Relaxed structures from a DFT study of Ge on Si's site next to interstitial F in SiO2 (P3221)

They can include metastable forms, forms that only their symmetry keeps from distorting, and reference structures, such as a clean host or a free molecule. Many lattices were held, and may come from another functional. Learned potentials proposed many of the starting structures, and made any amorphous part.

A supercell with the defect (1 F, 1 Ge, 96 O and 47 Si atoms, net moment 1 μB), relaxed in HSE06:
145
Lattice="-12.2981 4.2602 0 -2.4596 -12.7805 0 7.3788 4.2602 10.8321" pbc="T T T"
Si -6.03 -10.476 0.007
Si -8.533 -6.283 0.031
Ge -13.567 -6.249 0.049
Si -1.212 -2.045 0.012
O -4.568 -10.238 0.646
O -11.926 -6.078 0.582
O -2.193 -6.02 0.607
O -12.049 2.482 0.637
O -7.085 -6.015 0.678
O -9.587 -1.796 0.66
O -4.643 -1.764 0.66
O -7.079 2.518 0.656
O -12.055 -2.553 1.142
O -7.107 -2.51 1.131
O -9.559 1.802 1.124
O -9.518 -6.809 1.196
O -4.633 -6.756 1.158
O -2.189 -2.543 1.193
O -4.597 1.826 1.161
O -2.092 -10.733 1.574
Si -10.991 -6.554 1.803
Si -6.077 -6.527 1.828
Si -1.21 -6.534 1.781
Si -8.55 -2.27 1.8
Si -3.641 -2.264 1.822
Si -11.018 1.995 1.776
Si -6.059 2.02 1.807
Si -3.663 -10.665 1.918
O -1.776 -7.885 2.444
O -11.478 0.582 2.396
O -6.565 0.627 2.439
O -1.73 0.686 2.436
O -11.546 -7.917 2.454
O -6.596 -7.907 2.472
O -9.052 -3.649 2.458
O -4.172 -3.634 2.476
O -1.097 -5.398 2.925
O 1.341 -1.159 2.949
O -8.439 -1.14 2.946
O -10.924 -5.422 2.953
O -5.996 -5.428 3.006
O -3.544 -1.137 2.973
O -6.009 3.122 2.981
O -3.774 -9.55 3.086
Si -7.529 -8.526 3.633
Si -2.684 -8.49 3.634
Si -9.996 -4.279 3.602
Si -5.092 -4.26 3.64
Si -0.13 -4.277 3.556
Si -7.497 -0.008 3.597
Si -2.61 0.014 3.6
Si -10.024 4.238 3.608
O -10.944 -3.146 4.24
O -1.024 -3.092 4.178
O -8.444 1.119 4.248
O -8.465 -7.39 4.283
O -3.53 -7.303 4.303
O -6.056 -3.136 4.267
O -3.554 1.116 4.291
O 1.333 1.091 4.282
O -1.72 -9.168 4.736
O 0.782 -4.903 4.729
O -1.6 -0.587 4.704
O -9.06 -4.886 4.766
O -4.149 -4.828 4.821
O -6.556 -0.626 4.757
O -9.075 3.61 4.75
O -4.144 3.626 4.796
Si -1.06 -1.965 5.327
Si -8.546 -6.258 5.427
Si 1.293 -6.278 5.39
Si -6.08 -2.012 5.424
Si -8.521 2.248 5.396
Si -3.62 2.246 5.437
Si 1.274 2.248 5.4
Si -3.609 -6.201 5.463
O -9.552 -1.784 6.039
O 0.39 -1.741 5.984
O -7.059 2.522 6.012
O 2.742 2.494 6.012
O -7.092 -6.013 6.075
O -2.161 -5.955 6.115
O -4.608 -1.839 6.06
O -2.175 2.492 6.097
O -2.06 -2.446 6.487
O 0.29 -6.759 6.557
O -4.618 -6.738 6.604
O -7.096 -2.472 6.586
O 2.804 -2.509 6.586
O -4.625 1.736 6.59
O 0.294 1.781 6.594
O -7.095 6.053 6.593
Si -3.506 -2.288 7.145
Si -6.077 -6.486 7.229
Si -1.141 -6.501 7.239
Si -8.558 -2.252 7.221
Si 1.337 -2.239 7.195
Si -6.089 2.01 7.195
Si 3.732 2.038 7.2
Si -1.156 2.01 7.25
O -3.832 -3.765 7.746
O 0.776 -3.602 7.841
O -6.657 0.649 7.832
O -1.672 -7.887 7.864
O 3.241 -7.893 7.883
O -1.651 0.628 7.909
O 3.242 0.661 7.872
O -4.128 4.948 7.936
O -5.951 -5.295 8.327
O -3.471 -1.197 8.333
O 1.379 -1.109 8.346
O -6.007 3.141 8.337
O 3.754 3.198 8.321
O -1.027 -5.411 8.419
O 3.779 -5.369 8.359
O -1.088 3.142 8.399
Si -4.857 -4.267 8.873
Si 2.272 -8.51 9.019
Si -0.108 -4.24 9.03
Si -2.597 -0.037 9.034
Si 2.294 0.035 9.015
Si -7.608 0.056 8.994
Si -5.079 4.249 9.037
Si -0.145 4.283 9.029
O -5.544 -2.776 9.198
O 3.746 -3.048 9.604
O 1.351 1.179 9.642
O 1.391 -7.342 9.687
O -1.064 -3.128 9.691
O -3.568 1.075 9.675
O -6.043 5.343 9.705
O -1.071 5.446 9.654
O -4.122 -4.84 10.176
O 0.857 -4.831 10.18
F -7.193 -3.347 10.209
O -1.688 -0.65 10.216
O 3.196 -0.578 10.205
O -6.692 -0.491 10.2
O 5.573 3.544 10.179
O -4.151 3.582 10.171
O 0.777 3.669 10.203
Si 3.719 -1.975 10.812
Si -3.652 2.201 10.83
Si 1.287 2.273 10.826
Si -1.146 6.547 10.828
